Relaxed surfaces of SrSi (Pnma)

Miller indices refer to the conventional cell with roughly a = 8.8 Å, b = 4.0 Å, c = 6.2 Å. A slab's termination, or an adsorbate's site, needn't be the most stable one. Unless it was free, the lattice is the bulk crystal's, which may come from another functional.

A (101) slab with H added as an adsorbate (HSi16Sr16), relaxed in RPBE with the first 18 atoms held:
33
Lattice="8.1626 0 0 0 10.9398 0 0 0 24.8996" pbc="T T F"
Sr 1.02 7.262 6.54
Sr 5.102 7.262 6.54
Sr 1.02 2.509 7.521
Sr 5.102 2.509 7.521
Si 3.061 5.133 7.869
Si 7.142 5.133 7.869
Si 1.02 10.14 8.31
Si 5.102 10.14 8.31
Si 3.061 0.428 8.995
Si 7.142 0.428 8.995
Si 1.02 5.391 9.305
Si 5.102 5.391 9.305
Sr 3.061 8.009 9.717
Sr 7.142 8.009 9.717
Sr 3.061 3.299 10.802
Sr 7.142 3.299 10.802
Sr 1.02 10.832 11.598
Sr 5.102 10.832 11.598
Sr 1.02 6.119 12.647
Sr 5.101 6.12 12.744
Si 3.081 8.74 13.069
Si 7.122 8.741 13.068
Si 1.02 2.767 13.395
Si 5.101 2.769 13.395
Si 3.057 3.982 14.099
Si 7.146 3.983 14.099
Si 1.02 9.014 14.454
Si 5.102 8.973 14.565
Sr 3.06 0.67 14.856
Sr 7.143 0.67 14.855
Sr 2.904 6.865 15.944
Sr 7.299 6.865 15.944
H 1.02 6.559 17.366

A (101) slab with H added as an adsorbate (HSi16Sr16), relaxed in RPBE with the first 18 atoms held:
33
Lattice="8.1626 0 0 0 10.9398 0 0 0 24.8996" pbc="T T F"
Sr 1.02 7.262 6.54
Sr 5.102 7.262 6.54
Sr 1.02 2.509 7.521
Sr 5.102 2.509 7.521
Si 3.061 5.133 7.869
Si 7.142 5.133 7.869
Si 1.02 10.14 8.31
Si 5.102 10.14 8.31
Si 3.061 0.428 8.995
Si 7.142 0.428 8.995
Si 1.02 5.391 9.305
Si 5.102 5.391 9.305
Sr 3.061 8.009 9.717
Sr 7.142 8.009 9.717
Sr 3.061 3.299 10.802
Sr 7.142 3.299 10.802
Sr 1.02 10.832 11.598
Sr 5.102 10.832 11.598
Sr 5.102 6.111 12.702
Sr 1.02 6.096 12.874
Si 3.053 8.743 13.094
Si 7.15 8.743 13.094
Si 5.102 2.695 13.306
Si 1.02 2.784 13.414
Si 3.128 3.937 14.095
Si 7.075 3.937 14.095
Si 5.102 9.007 14.525
Si 1.02 9.166 14.514
Sr 3.063 0.701 14.871
Sr 7.14 0.701 14.871
H 1.02 5.909 15.334
Sr 3.019 6.892 15.835
Sr 7.184 6.892 15.835

A (101) slab with H added as an adsorbate (HSi16Sr16), relaxed in RPBE with the first 18 atoms held:
33
Lattice="8.1626 0 0 0 10.9398 0 0 0 24.8996" pbc="T T F"
Sr 1.02 7.262 6.54
Sr 5.102 7.262 6.54
Sr 1.02 2.509 7.521
Sr 5.102 2.509 7.521
Si 3.061 5.133 7.869
Si 7.142 5.133 7.869
Si 1.02 10.14 8.31
Si 5.102 10.14 8.31
Si 3.061 0.428 8.995
Si 7.142 0.428 8.995
Si 1.02 5.391 9.305
Si 5.102 5.391 9.305
Sr 3.061 8.009 9.717
Sr 7.142 8.009 9.717
Sr 3.061 3.299 10.802
Sr 7.142 3.299 10.802
Sr 1.02 10.832 11.598
Sr 5.102 10.832 11.598
Sr 0.998 6.125 12.699
Sr 5.124 6.125 12.699
Si 3.061 8.718 13.086
Si 7.142 8.73 13.092
Si 0.993 2.739 13.356
Si 5.129 2.739 13.356
Si 7.142 3.992 14.119
Si 3.061 3.908 14.162
Si 1.02 8.998 14.521
Si 5.102 8.998 14.521
Sr 3.061 0.636 14.868
Sr 7.142 0.68 14.882
H 3.061 3.633 15.688
Sr 3.061 6.931 15.877
Sr 7.142 6.885 15.865

A (101) slab with O added as an adsorbate (OSi16Sr16), relaxed in RPBE with the first 18 atoms held:
33
Lattice="8.1626 0 0 0 10.9398 0 0 0 24.8996" pbc="T T F"
Sr 1.02 7.262 6.54
Sr 5.102 7.262 6.54
Sr 1.02 2.509 7.521
Sr 5.102 2.509 7.521
Si 3.061 5.133 7.869
Si 7.142 5.133 7.869
Si 1.02 10.14 8.31
Si 5.102 10.14 8.31
Si 3.061 0.428 8.995
Si 7.142 0.428 8.995
Si 1.02 5.391 9.305
Si 5.102 5.391 9.305
Sr 3.061 8.009 9.717
Sr 7.142 8.009 9.717
Sr 3.061 3.299 10.802
Sr 7.142 3.299 10.802
Sr 1.02 10.832 11.598
Sr 5.102 10.832 11.598
Sr 1.02 6.098 12.699
Sr 5.102 6.119 12.651
Si 3.048 8.714 13.085
Si 7.155 8.714 13.085
Si 5.102 2.75 13.358
Si 1.02 2.772 13.371
Si 3.077 3.97 14.104
Si 7.127 3.97 14.104
Si 5.102 8.968 14.538
Si 1.02 9.078 14.53
Sr 3.071 0.715 14.906
Sr 7.132 0.715 14.906
O 1.02 7.779 15.691
Sr 3.128 6.81 15.875
Sr 7.075 6.81 15.875

A (101) slab with O added as an adsorbate (OSi16Sr16), relaxed in RPBE with the first 18 atoms held:
33
Lattice="8.1626 0 0 0 10.9398 0 0 0 24.8996" pbc="T T F"
Sr 1.02 7.262 6.54
Sr 5.102 7.262 6.54
Sr 1.02 2.509 7.521
Sr 5.102 2.509 7.521
Si 3.061 5.133 7.869
Si 7.142 5.133 7.869
Si 1.02 10.14 8.31
Si 5.102 10.14 8.31
Si 3.061 0.428 8.995
Si 7.142 0.428 8.995
Si 1.02 5.391 9.305
Si 5.102 5.391 9.305
Sr 3.061 8.009 9.717
Sr 7.142 8.009 9.717
Sr 3.061 3.299 10.802
Sr 7.142 3.299 10.802
Sr 1.02 10.832 11.598
Sr 5.102 10.832 11.598
Sr 1.073 6.096 12.803
Sr 5.049 6.096 12.803
Si 7.142 8.723 13.107
Si 3.061 8.839 13.085
Si 1.006 2.734 13.297
Si 5.116 2.734 13.297
Si 7.142 3.945 14.088
O 3.061 5.38 14.213
Si 3.061 3.664 14.39
Si 1.015 9.016 14.541
Si 5.107 9.016 14.541
Sr 7.142 0.709 14.841
Sr 3.061 0.611 14.962
Sr 7.142 6.871 15.889
Sr 3.061 6.988 15.948
